Relaxed structures from a DFT study of interstitial H in amorphous InGaZnO4

They can include metastable forms and reference structures, such as a clean host or a free molecule. Learned potentials proposed many of the starting structures, and made any amorphous part.

A periodic cell (Ga24HIn24O96Zn24, charge +1), relaxed in r2SCAN:
169
Lattice="12.9318 0 0 0 12.9318 0 0 0 12.9318" pbc="T T T"
O 10.549 7.878 0.015
O 11.106 1.651 0.139
In 7.715 3.524 0.186
Zn 2.721 9.704 0.209
O 0.132 6.279 0.33
O 4.441 8.716 0.253
Zn 11.116 6.106 0.389
In 6.373 7.161 0.385
O 7.891 1.413 0.507
O 1.831 11.687 0.459
O 2.347 1.478 0.618
O 7.767 5.581 0.725
Ga 1.512 3.106 0.789
O 4.914 0.939 0.855
Ga 3.241 5.505 0.859
O 1.086 9.191 1.045
In 5.62 10.206 1.109
Ga 0.23 10.857 1.064
O 4.938 5.849 1.353
In 11.007 3.322 1.486
Ga 0.61 7.53 1.586
Ga 8.657 11.571 1.582
Zn 3.013 12.841 1.597
Zn 10.42 8.606 1.767
O 6.809 8.655 1.888
O 6.831 11.806 1.922
O 0.075 2.999 1.973
O 8.945 3.368 2.011
O 2.515 4.122 2.106
O 10.844 5.37 2.236
O 4.107 11.269 2.318
O 1.988 6.552 2.374
O 9.554 10.188 2.423
O 9.633 12.862 2.483
In 8.734 5.47 2.566
O 12.228 8.1 2.807
O 12.639 11.203 2.81
In 8.47 1.535 2.86
In 5.399 0.09 3.021
Zn 5.366 5.38 3.107
O 9.382 7.46 3.112
O 3.319 0.851 3.307
O 6.48 1.827 3.257
Ga 1.442 4.862 3.459
Zn 10.758 11.553 3.482
H 0.172 12.668 3.528
Zn 3.292 2.756 3.603
In 7.974 8.953 3.571
Ga 12.921 2.334 3.715
O 2.348 9.018 3.745
O 11.125 2.604 3.843
Ga 2.906 7.309 3.834
Zn 0.383 9.598 3.801
O 7.142 5.027 3.864
Ga 3.617 10.381 3.893
O 0.498 0.539 4.037
In 11.184 6.577 3.972
O 4.67 6.956 4.069
O 4.57 3.959 4.275
O 1.489 3.143 4.366
O 12.822 5.345 4.396
O 5.229 9.7 4.391
Ga 2.227 0.259 4.75
In 6.438 3.154 4.873
O 2.344 5.826 4.899
O 2.539 11.425 4.944
O 8.553 2.245 5.04
O 9.523 5.157 4.95
O 8.131 10.377 5
O 5.389 12.489 5.05
Ga 10.074 3.325 5.162
O 7.234 7.593 5.266
O 10.632 11.898 5.34
Ga 5.406 8.168 5.401
Ga 7.664 5.77 5.593
Zn 4.228 5.511 5.746
O 0.194 9.627 5.693
Zn 6.397 10.974 5.665
O 3.008 1.357 5.968
Ga 0.842 5.456 6.04
O 11.285 7.188 5.97
O 6.192 4.831 6.343
Ga 9.303 11.084 6.37
Zn 1.573 10.753 6.545
In 4.811 0.593 6.727
Zn 8.089 1.217 6.675
O 6.287 2.118 6.737
O 4.342 7.336 6.651
Ga 12.628 8.23 6.71
Zn 11.878 12.414 6.675
O 10.539 3.543 6.901
O 0.583 3.872 6.907
O 7.798 12.201 6.875
O 0.83 12.536 6.948
O 5.989 9.461 6.963
In 10.4 5.665 7.109
O 0.846 6.809 7.246
O 9.545 9.431 7.226
In 2.295 2.765 7.277
O 3.416 4.56 7.294
O 8.423 6.213 7.313
In 7.822 8.394 7.268
In 5.308 3.751 8.007
O 2.508 9.985 7.999
O 10.428 11.719 8.014
In 4.235 8.838 8.1
O 11.76 1.091 8.226
O 4.117 1.991 8.366
In 12.106 3.244 8.359
O 12.362 8.717 8.455
O 5.128 12.413 8.451
O 8.536 1.156 8.694
Zn 2.845 5.822 8.734
O 11.522 5.32 8.78
Zn 10.74 9.837 8.75
In 7.145 12.327 8.908
In 0.725 0.155 8.971
Ga 10.236 0.369 8.995
O 1.263 2.3 9.071
Zn 12.788 6.7 9.111
O 7.275 7.776 9.159
Zn 7.792 5.913 9.271
O 3.026 7.576 9.367
O 6.691 4.223 9.542
In 1.25 9.435 9.594
Ga 4.418 0.764 9.769
O 0.118 11.221 9.753
O 3.988 4.47 9.856
Zn 7.529 2.349 10.014
O 5.087 9.364 10.025
O 7.731 10.701 9.952
O 1.259 5.38 10.121
O 2.986 12.443 10.15
O 11.209 2.979 10.249
Ga 6.883 9.105 10.367
O 6.281 0.819 10.499
O 9.257 5.918 10.537
In 2.233 3.511 10.638
O 10.226 9.351 10.589
O 0.206 7.878 10.831
Zn 4.097 10.911 10.778
O 10.21 12.74 10.765
Ga 10.049 4.305 10.936
Ga 5.42 4.699 10.978
O 0.137 0.649 11.112
O 3.559 1.792 11.165
In 3.957 7.86 11.23
O 2.619 9.657 11.211
Zn 9.233 10.886 11.195
Zn 11.966 11.897 11.214
O 8.678 3.083 11.321
Zn 9.223 7.677 11.42
O 5.551 6.444 11.453
Ga 12.13 2.216 11.657
Ga 1.041 6.432 11.651
Zn 11.765 8.943 11.767
In 2.042 0.255 11.864
O 7.517 8.486 11.978
O 0.657 3.258 12.077
O 5.779 3.405 12.262
O 5.311 11.353 12.264
Zn 9.514 0.793 12.436
O 2.667 6.672 12.46
In 6.509 0.06 12.615
O 10.794 4.415 12.599
O 3.133 3.93 12.677
O 11.899 10.697 12.702
O 8.551 11.854 12.705
Ga 4.259 2.382 12.818

A periodic cell (Ga24HIn24O96Zn24, charge +1), relaxed in HSE06:
169
Lattice="12.9318 0 0 0 12.9318 0 0 0 12.9318" pbc="T T T"
O 10.55 7.874 0.014
O 11.097 1.669 0.121
In 7.703 3.514 0.19
O 4.453 8.719 0.245
Zn 2.719 9.687 0.199
O 0.138 6.328 0.316
Zn 11.139 6.108 0.407
In 6.371 7.152 0.384
O 1.845 11.698 0.447
O 7.874 1.414 0.508
O 2.346 1.477 0.592
O 7.745 5.559 0.745
O 4.906 0.937 0.836
Ga 1.508 3.096 0.785
Ga 3.249 5.495 0.844
O 1.107 9.207 1.085
In 5.619 10.193 1.135
Ga 0.254 10.871 1.064
O 4.929 5.862 1.36
In 11.002 3.321 1.483
Ga 0.615 7.545 1.596
Ga 8.642 11.575 1.594
Zn 3.053 12.852 1.568
Zn 10.415 8.606 1.766
O 6.804 8.644 1.895
O 6.825 11.797 1.943
O 0.06 2.963 1.951
O 8.948 3.358 2.006
O 2.482 4.142 2.088
O 10.839 5.364 2.248
O 4.115 11.268 2.338
O 1.971 6.562 2.4
O 9.54 10.188 2.417
O 9.613 12.869 2.487
In 8.737 5.46 2.561
O 12.22 8.101 2.804
O 12.643 11.218 2.801
In 8.468 1.542 2.864
In 5.407 0.072 3.043
Zn 5.372 5.397 3.112
O 9.377 7.45 3.106
O 3.34 0.864 3.298
O 6.488 1.798 3.276
Ga 1.438 4.882 3.464
Zn 10.755 11.558 3.463
H 0.188 12.673 3.515
Zn 3.283 2.777 3.581
In 7.977 8.936 3.566
Ga 12.922 2.33 3.696
O 11.133 2.609 3.848
O 2.347 9.019 3.772
Zn 0.381 9.609 3.802
O 7.151 5.022 3.857
Ga 2.898 7.311 3.851
Ga 3.608 10.384 3.908
O 0.518 0.541 4.016
In 11.183 6.583 3.966
O 4.658 6.954 4.084
O 1.48 3.154 4.34
O 4.581 3.956 4.258
O 12.822 5.362 4.403
O 5.205 9.691 4.413
Ga 2.248 0.271 4.724
In 6.438 3.157 4.858
O 9.522 5.16 4.944
O 2.342 5.823 4.909
O 8.557 2.251 5.035
O 8.108 10.354 4.988
O 2.539 11.442 4.951
O 5.375 12.481 5.062
Ga 10.076 3.331 5.156
O 7.228 7.584 5.268
O 10.608 11.868 5.326
Ga 5.403 8.16 5.411
Ga 7.668 5.764 5.586
Zn 4.229 5.507 5.749
O 0.183 9.647 5.692
Zn 6.379 10.955 5.668
O 2.982 1.344 5.989
Ga 0.839 5.458 6.044
O 11.27 7.212 5.952
O 6.207 4.813 6.333
Ga 9.278 11.067 6.348
Zn 1.574 10.764 6.556
In 4.799 0.6 6.72
Zn 8.069 1.206 6.662
O 6.274 2.114 6.706
O 4.354 7.327 6.662
Ga 12.617 8.248 6.701
Zn 11.858 12.354 6.659
O 10.553 3.572 6.883
O 0.607 3.879 6.923
O 7.8 12.19 6.871
O 5.985 9.44 6.975
O 0.785 12.522 6.979
In 10.403 5.685 7.084
O 0.827 6.83 7.219
O 9.507 9.435 7.229
In 2.306 2.764 7.296
O 3.444 4.539 7.298
O 8.429 6.209 7.302
In 7.807 8.377 7.265
In 5.322 3.733 7.99
O 2.503 9.952 7.997
O 10.432 11.716 8.009
In 4.229 8.822 8.107
O 11.719 1.131 8.249
In 12.091 3.278 8.35
O 4.131 1.988 8.363
O 12.367 8.752 8.443
O 5.145 12.434 8.427
O 8.515 1.134 8.696
O 11.542 5.353 8.728
Zn 10.713 9.819 8.744
Zn 2.886 5.797 8.758
In 7.138 12.313 8.897
In 0.634 0.204 8.96
Ga 10.215 0.355 8.989
O 1.263 2.3 9.07
Zn 12.815 6.718 9.091
O 7.305 7.774 9.16
Zn 7.806 5.904 9.263
O 3.074 7.549 9.373
O 6.68 4.212 9.529
In 1.25 9.477 9.6
Ga 4.431 0.76 9.772
O 0.162 11.267 9.784
O 3.983 4.448 9.865
Zn 7.521 2.334 10.027
O 5.1 9.342 10.025
O 7.712 10.707 9.96
O 1.27 5.388 10.13
O 3.081 12.416 10.221
O 11.23 3.035 10.256
Ga 6.891 9.093 10.366
O 6.276 0.804 10.512
O 9.266 5.908 10.533
In 2.224 3.514 10.646
O 10.218 9.36 10.593
O 0.22 7.9 10.811
Zn 4.14 10.879 10.827
O 10.21 12.734 10.76
Ga 10.036 4.303 10.965
Ga 5.417 4.687 10.97
O 0.144 0.675 11.118
O 3.541 1.81 11.143
In 3.971 7.849 11.232
O 2.631 9.63 11.205
Zn 9.218 10.899 11.194
Zn 11.972 11.918 11.23
O 8.667 3.084 11.33
Zn 9.226 7.671 11.419
O 5.545 6.424 11.464
Ga 1.053 6.46 11.641
Ga 12.133 2.24 11.654
In 2.046 0.251 11.843
Zn 11.757 8.946 11.764
O 7.511 8.459 11.973
O 0.658 3.277 12.081
O 5.779 3.401 12.257
O 5.362 11.325 12.302
Zn 9.511 0.787 12.451
O 2.671 6.674 12.464
In 6.506 0.055 12.625
O 10.78 4.423 12.62
O 3.139 3.923 12.679
O 11.933 10.698 12.7
O 8.556 11.864 12.721
Ga 4.254 2.374 12.79

A periodic cell (Ga24HIn24O96Zn24, charge -1), relaxed in r2SCAN:
169
Lattice="12.9318 0 0 0 12.9318 0 0 0 12.9318" pbc="T T T"
O 10.543 7.893 0.008
In 7.837 3.582 0.083
O 11.232 1.686 0.16
O 0.106 6.322 0.247
Zn 11.1 6.109 0.347
O 4.478 8.742 0.261
Zn 2.791 9.829 0.31
O 7.995 1.454 0.42
In 6.401 7.199 0.374
O 2.396 1.59 0.64
O 1.68 11.815 0.592
Ga 1.597 3.251 0.735
O 7.824 5.635 0.659
O 5.065 1.076 0.822
Ga 3.285 5.542 0.881
O 1.115 9.192 0.976
Ga 0.15 10.791 1.044
In 5.649 10.246 1.116
O 4.99 5.894 1.353
In 11.077 3.371 1.504
Ga 0.618 7.536 1.523
Ga 8.672 11.562 1.582
Zn 10.434 8.63 1.765
O 6.837 11.885 1.846
O 0.198 3.626 1.913
O 6.848 8.688 1.872
Zn 1.834 0.283 1.997
O 8.95 3.379 1.967
O 2.709 4.125 2.11
O 10.802 5.415 2.192
H 0.291 1.011 2.315
O 1.953 6.508 2.3
O 4.08 11.169 2.264
O 9.541 10.188 2.438
In 8.713 5.478 2.534
O 9.632 12.876 2.475
In 8.361 1.513 2.718
O 12.233 8.076 2.75
O 12.556 11.044 2.772
In 5.095 0.12 2.85
Zn 5.313 5.306 3.102
O 9.375 7.466 3.11
Ga 1.236 4.703 3.234
O 6.403 1.733 3.261
O 3.037 0.75 3.407
Zn 10.846 11.674 3.512
Ga 0.028 2.017 3.65
In 7.995 8.969 3.57
O 11.194 2.62 3.652
O 2.352 8.953 3.718
Zn 3.223 2.683 3.76
O 7.129 5.002 3.825
Ga 2.849 7.214 3.801
Zn 0.401 9.571 3.79
In 11.18 6.588 3.937
Ga 3.606 10.359 3.863
O 4.636 6.904 4.068
O 1.393 3.106 4.253
O 4.581 3.884 4.299
O 12.797 5.373 4.372
O 5.222 9.663 4.384
O 0.248 0.629 4.843
In 6.464 3.103 4.832
O 2.344 5.73 4.83
O 8.591 2.226 4.947
O 9.531 5.113 4.899
O 5.348 12.472 4.941
Ga 10.136 3.281 5.012
O 2.534 11.352 4.975
Ga 2.016 0.175 5.112
O 8.161 10.33 5.059
O 7.226 7.56 5.235
Ga 5.392 8.129 5.376
O 10.684 11.955 5.397
Ga 7.674 5.741 5.556
Zn 6.4 10.985 5.57
Zn 4.205 5.476 5.7
O 0.227 9.542 5.686
O 3.112 1.421 5.939
Ga 0.879 5.393 5.947
O 11.243 7.164 5.954
O 6.222 4.803 6.307
Ga 9.377 11.108 6.418
Zn 12.137 12.785 6.359
Zn 8.167 1.219 6.609
Zn 1.616 10.598 6.557
In 4.887 0.564 6.666
O 6.352 2.099 6.719
O 4.372 7.299 6.669
Ga 12.611 8.162 6.694
O 10.642 3.466 6.763
O 7.8 12.222 6.813
O 0.657 3.846 6.899
O 6.011 9.461 6.938
In 10.426 5.576 7.036
O 1.107 12.471 7.017
O 0.828 6.729 7.199
In 7.864 8.414 7.186
O 9.625 9.384 7.165
In 2.37 2.758 7.296
O 3.461 4.567 7.294
O 8.463 6.19 7.265
In 5.365 3.759 7.975
O 2.572 9.957 8.049
O 11.861 0.989 8.13
In 4.301 8.818 8.104
O 10.252 11.646 8.129
In 12.165 3.165 8.29
O 4.192 2.007 8.37
O 12.387 8.656 8.443
O 5.184 12.431 8.434
O 8.623 1.178 8.64
Zn 2.883 5.844 8.71
Zn 10.774 9.805 8.724
O 11.503 5.229 8.758
In 7.225 12.342 8.857
In 0.882 0.08 9.011
Ga 10.312 0.338 8.959
O 1.319 2.268 9.063
Zn 12.8 6.625 9.061
O 7.325 7.808 9.1
Zn 7.859 5.943 9.221
O 3.042 7.591 9.395
O 6.735 4.268 9.502
In 1.298 9.387 9.616
O 0.157 11.169 9.732
Ga 4.499 0.783 9.761
O 4.033 4.498 9.833
Zn 7.593 2.357 9.95
O 5.119 9.367 10.025
O 7.74 10.741 9.977
O 1.288 5.382 10.076
O 11.298 2.917 10.204
O 3.03 12.477 10.164
Ga 6.926 9.117 10.334
O 6.361 0.838 10.463
O 9.324 5.941 10.488
In 2.301 3.505 10.597
O 10.23 9.33 10.558
Ga 10.16 4.319 10.836
O 0.232 7.867 10.798
Zn 4.143 10.926 10.765
O 10.32 12.783 10.765
Ga 5.47 4.752 10.943
O 0.271 0.615 11.131
O 3.646 1.809 11.177
O 8.748 3.139 11.203
Zn 9.3 10.911 11.159
Zn 12.056 11.892 11.199
In 3.963 7.909 11.268
O 2.645 9.724 11.278
O 5.57 6.495 11.431
Zn 9.239 7.677 11.403
Ga 12.231 2.184 11.628
Ga 1.078 6.425 11.615
Zn 11.768 8.904 11.724
O 7.542 8.496 11.947
In 2.194 0.264 11.963
O 0.724 3.277 12.007
O 5.861 3.48 12.228
O 5.339 11.395 12.245
Zn 9.649 0.763 12.472
O 2.684 6.683 12.454
In 6.573 0.082 12.608
O 3.195 3.995 12.619
O 10.784 4.413 12.554
O 11.86 10.661 12.645
O 8.643 11.867 12.697
Ga 4.342 2.463 12.821

A periodic cell (Ga24HIn24O96Zn24, charge -1), relaxed in HSE06:
169
Lattice="12.9318 0 0 0 12.9318 0 0 0 12.9318" pbc="T T T"
O 10.553 7.872 -0.001
In 7.785 3.554 0.123
O 11.224 1.707 0.157
O 0.132 6.368 0.223
O 4.639 8.653 0.158
Zn 2.773 9.119 0.204
O 7.976 1.443 0.444
Zn 11.135 6.095 0.356
In 6.418 7.202 0.365
O 2.424 1.687 0.625
O 1.53 12.02 0.609
Ga 1.575 3.327 0.709
O 7.795 5.604 0.678
O 5.04 1.071 0.828
Ga 3.291 5.581 0.882
O 1.123 9.184 1.036
Ga 0.206 10.823 1.045
In 5.609 10.243 1.151
O 4.99 5.916 1.351
In 11.074 3.375 1.518
Ga 0.563 7.529 1.567
Ga 8.653 11.563 1.589
Zn 10.41 8.623 1.751
O 0.184 3.745 1.858
O 6.835 8.7 1.882
O 6.834 11.885 1.857
Zn 1.814 0.397 1.993
O 8.95 3.366 1.976
O 2.703 4.165 2.109
O 10.786 5.421 2.201
H 0.249 1.139 2.308
O 1.948 6.542 2.3
O 4.12 11.194 2.325
O 9.525 10.184 2.424
In 8.708 5.471 2.528
O 9.618 12.879 2.473
In 8.358 1.508 2.726
O 12.196 8.073 2.768
O 12.553 11.03 2.763
In 5.101 0.121 2.866
Zn 5.326 5.322 3.097
O 9.355 7.458 3.103
Ga 1.207 4.723 3.216
O 6.411 1.723 3.272
O 3.033 0.793 3.41
Zn 10.839 11.658 3.486
In 7.996 8.97 3.56
Ga 0.007 2.02 3.703
Zn 3.206 2.745 3.704
O 11.198 2.655 3.669
O 2.357 8.959 3.738
O 7.138 4.997 3.821
Ga 2.839 7.218 3.821
Zn 0.402 9.589 3.8
In 11.151 6.59 3.947
Ga 3.601 10.37 3.888
O 4.626 6.906 4.058
O 1.372 3.129 4.229
O 4.594 3.888 4.285
O 12.798 5.413 4.367
O 5.204 9.659 4.411
In 6.461 3.103 4.824
O 2.341 5.731 4.829
O 0.26 0.619 4.852
O 9.524 5.124 4.899
O 8.589 2.23 4.956
Ga 10.117 3.298 5.02
O 8.154 10.325 5.042
O 2.536 11.372 4.996
O 5.347 12.482 4.958
Ga 2.035 0.193 5.067
O 7.228 7.553 5.237
Ga 5.399 8.115 5.362
O 10.666 11.941 5.37
Ga 7.676 5.735 5.553
Zn 6.397 10.979 5.564
Zn 4.21 5.469 5.689
O 0.225 9.55 5.688
Ga 0.876 5.388 5.939
O 11.234 7.183 5.949
O 3.085 1.392 5.986
O 6.242 4.777 6.303
Zn 12.119 12.736 6.35
Ga 9.373 11.099 6.404
Zn 8.142 1.2 6.605
Zn 1.599 10.624 6.574
In 4.869 0.56 6.674
O 6.332 2.086 6.697
O 4.395 7.295 6.656
Ga 12.616 8.167 6.685
O 10.639 3.502 6.757
O 7.815 12.206 6.829
O 0.671 3.844 6.898
O 6.023 9.455 6.942
In 10.425 5.604 7.035
O 1.038 12.456 7.063
O 0.832 6.741 7.167
In 7.854 8.398 7.183
O 9.589 9.392 7.174
In 2.369 2.746 7.315
O 3.491 4.524 7.273
O 8.464 6.182 7.26
In 5.377 3.717 7.954
O 2.564 9.923 8.038
O 11.816 1.038 8.144
In 4.311 8.837 8.067
O 10.327 11.651 8.085
In 12.143 3.205 8.281
O 4.193 1.99 8.387
O 12.407 8.682 8.428
O 5.184 12.44 8.422
O 8.6 1.143 8.659
O 11.556 5.268 8.697
Zn 2.931 5.807 8.672
Zn 10.765 9.793 8.713
In 7.196 12.328 8.857
In 0.752 0.136 9.002
Ga 10.293 0.317 8.96
Zn 12.847 6.647 9.041
O 1.301 2.285 9.061
O 7.349 7.802 9.097
Zn 7.849 5.926 9.219
O 3.139 7.542 9.322
O 6.729 4.216 9.485
In 1.306 9.433 9.618
Ga 4.493 0.764 9.789
O 4.033 4.474 9.825
O 0.207 11.207 9.791
Zn 7.589 2.32 9.975
O 5.159 9.363 9.995
O 7.766 10.744 9.955
O 1.335 5.425 10.098
O 11.275 2.967 10.201
Ga 6.963 9.122 10.32
O 3.131 12.437 10.3
O 6.34 0.814 10.489
O 9.334 5.915 10.466
In 2.287 3.521 10.59
O 10.235 9.333 10.555
O 0.257 7.904 10.779
O 10.329 12.772 10.763
Ga 10.111 4.3 10.889
Ga 5.476 4.674 10.929
Zn 4.164 10.861 10.901
O 0.25 0.66 11.113
In 4.11 7.808 11.119
O 3.604 1.85 11.171
O 8.702 3.138 11.249
Zn 9.304 10.92 11.162
Zn 12.072 11.91 11.248
O 2.693 9.587 11.25
O 5.638 6.409 11.411
Zn 9.26 7.662 11.382
Ga 12.205 2.222 11.621
Ga 1.121 6.492 11.606
Zn 11.766 8.909 11.723
O 7.561 8.46 11.921
In 2.162 0.307 11.963
O 0.714 3.29 11.983
O 5.82 3.449 12.26
O 5.435 11.34 12.284
Zn 9.65 0.745 12.508
O 2.711 6.83 12.487
In 6.555 0.081 12.647
O 3.163 4.075 12.607
O 10.791 4.406 12.573
O 11.907 10.638 12.656
O 8.665 11.872 12.71
Ga 4.274 2.458 12.839

A periodic cell (Ga24HIn24O96Zn24, charge +1), relaxed in r2SCAN:
169
Lattice="12.9318 0 0 0 12.9318 0 0 0 12.9318" pbc="T T T"
O 11.223 1.58 0.144
O 10.563 7.872 0.086
Zn 2.683 9.68 0.238
O 0.026 6.154 0.349
O 4.384 8.734 0.271
Zn 11 6.039 0.365
In 6.278 7.28 0.424
O 7.904 5.925 0.539
O 1.834 11.568 0.492
O 5.59 1.286 0.717
O 2.369 1.273 0.805
Ga 3.305 5.366 0.824
Ga 1.593 2.916 0.926
O 1.015 9.036 0.944
Ga 0.233 10.718 0.992
In 5.509 10.266 1.141
In 10.927 3.222 1.44
O 4.967 5.808 1.368
In 7.57 1.702 1.65
O 8.748 3.408 1.575
Ga 0.518 7.423 1.594
Ga 8.6 11.626 1.748
Zn 10.379 8.656 1.811
O 6.719 11.882 1.865
O 0.021 2.915 1.994
O 6.64 8.697 1.968
Zn 2.548 12.676 1.983
O 2.459 4.136 2.057
O 10.752 5.225 2.219
O 9.117 0.381 2.327
In 8.639 5.457 2.417
O 9.35 10.137 2.382
O 4.001 11.235 2.401
O 1.867 6.521 2.463
O 12.167 8.039 2.836
O 12.929 11.024 2.791
In 5.266 0.008 3.132
Zn 5.319 5.268 3.128
O 9.341 7.397 3.102
H 0.019 11.921 3.224
O 6.404 1.725 3.324
Ga 1.378 4.807 3.433
O 3.246 0.723 3.479
In 7.95 8.945 3.551
Ga 0 2.147 3.696
O 7.165 4.969 3.783
O 2.316 8.953 3.836
O 11.064 2.384 3.881
Ga 2.855 7.233 3.874
Zn 0.339 9.421 3.88
Zn 3.261 2.582 3.981
In 11.099 6.49 3.968
Ga 3.573 10.324 3.99
O 0.43 0.415 4.065
Zn 9.817 0.664 4.08
O 4.627 6.864 4.086
O 4.595 3.858 4.335
O 1.418 3.132 4.354
O 12.748 5.278 4.412
O 5.199 9.649 4.431
In 6.567 3.079 4.853
O 2.307 5.737 4.93
O 9.522 5.085 4.983
O 8.133 10.332 5.039
Ga 1.951 0.156 5.075
O 2.582 11.37 5.099
O 5.415 12.421 5.121
O 8.659 2.134 5.187
Ga 10.103 3.297 5.2
O 7.225 7.559 5.224
Ga 5.395 8.095 5.391
O 10.404 12.4 5.422
Ga 7.715 5.757 5.544
Zn 4.235 5.444 5.728
Zn 6.392 10.902 5.705
O 0.106 9.568 5.76
O 3.004 1.409 5.984
Ga 0.805 5.367 6.026
O 11.207 7.121 5.983
O 6.301 4.767 6.244
Ga 9.338 11.125 6.327
Zn 1.537 10.624 6.577
Zn 11.901 12.569 6.612
In 4.818 0.593 6.714
O 6.346 2.073 6.75
O 4.335 7.283 6.656
Ga 12.533 8.149 6.747
Zn 8.154 1.176 6.804
O 0.904 12.553 6.845
O 10.725 3.543 6.893
O 7.79 12.141 6.897
O 0.676 3.84 7.016
O 5.997 9.402 6.985
In 10.403 5.608 7.159
In 7.881 8.419 7.194
O 9.615 9.45 7.153
O 3.539 4.553 7.335
O 8.465 6.271 7.283
O 0.706 6.688 7.272
In 2.416 2.788 7.402
In 5.473 3.747 7.947
O 2.507 9.941 8.035
O 10.557 11.631 7.95
In 4.234 8.787 8.094
O 11.882 0.986 8.266
O 4.223 2.018 8.386
In 12.221 3.104 8.391
O 5.075 12.354 8.416
O 12.314 8.585 8.51
Zn 10.741 9.788 8.748
O 8.663 0.971 8.767
Zn 2.878 5.758 8.79
In 7.113 12.242 8.853
In 0.914 0.055 8.992
Ga 10.355 0.204 8.999
O 11.39 5.196 8.973
O 1.375 2.215 9.148
Zn 12.786 6.582 9.161
O 7.474 7.996 9.178
O 6.508 4.818 9.32
Zn 7.926 6.097 9.301
O 2.951 7.547 9.368
In 1.23 9.295 9.579
O 0.17 11.134 9.637
Ga 4.45 0.742 9.733
O 3.903 4.478 9.953
O 5.043 9.357 10.015
O 2.935 12.477 10.091
O 1.187 5.278 10.169
Zn 7.856 1.986 10.328
O 11.445 2.923 10.313
O 7.559 10.897 10.288
O 6.306 0.751 10.369
Ga 6.844 9.168 10.414
O 8.712 3.614 10.506
Ga 10.364 4.52 10.544
O 9.374 6.157 10.585
O 10.233 9.373 10.603
Zn 4.009 10.888 10.689
In 2.302 3.44 10.754
Ga 5.446 4.941 10.824
O 10.363 12.583 10.764
O 0.196 7.785 10.873
O 0.313 0.52 11.173
O 3.753 1.701 11.245
O 2.554 9.648 11.215
Zn 12.134 11.771 11.168
In 3.846 7.878 11.255
Zn 9.262 10.845 11.293
O 5.501 6.631 11.469
Zn 9.144 7.785 11.563
Ga 12.308 2.075 11.677
Ga 0.994 6.32 11.708
Zn 11.747 8.855 11.769
In 2.251 0.201 11.982
O 6.113 3.679 12.008
O 7.454 8.641 12.06
O 0.784 3.16 12.199
O 5.035 11.466 12.303
In 6.621 12.778 12.314
Zn 9.756 0.563 12.446
O 8.073 1.555 12.438
In 8.21 4.103 12.465
O 10.485 4.396 12.479
O 2.64 6.546 12.484
Ga 4.753 2.548 12.617
O 3.359 3.779 12.716
O 11.864 10.646 12.69
O 8.599 11.849 12.818
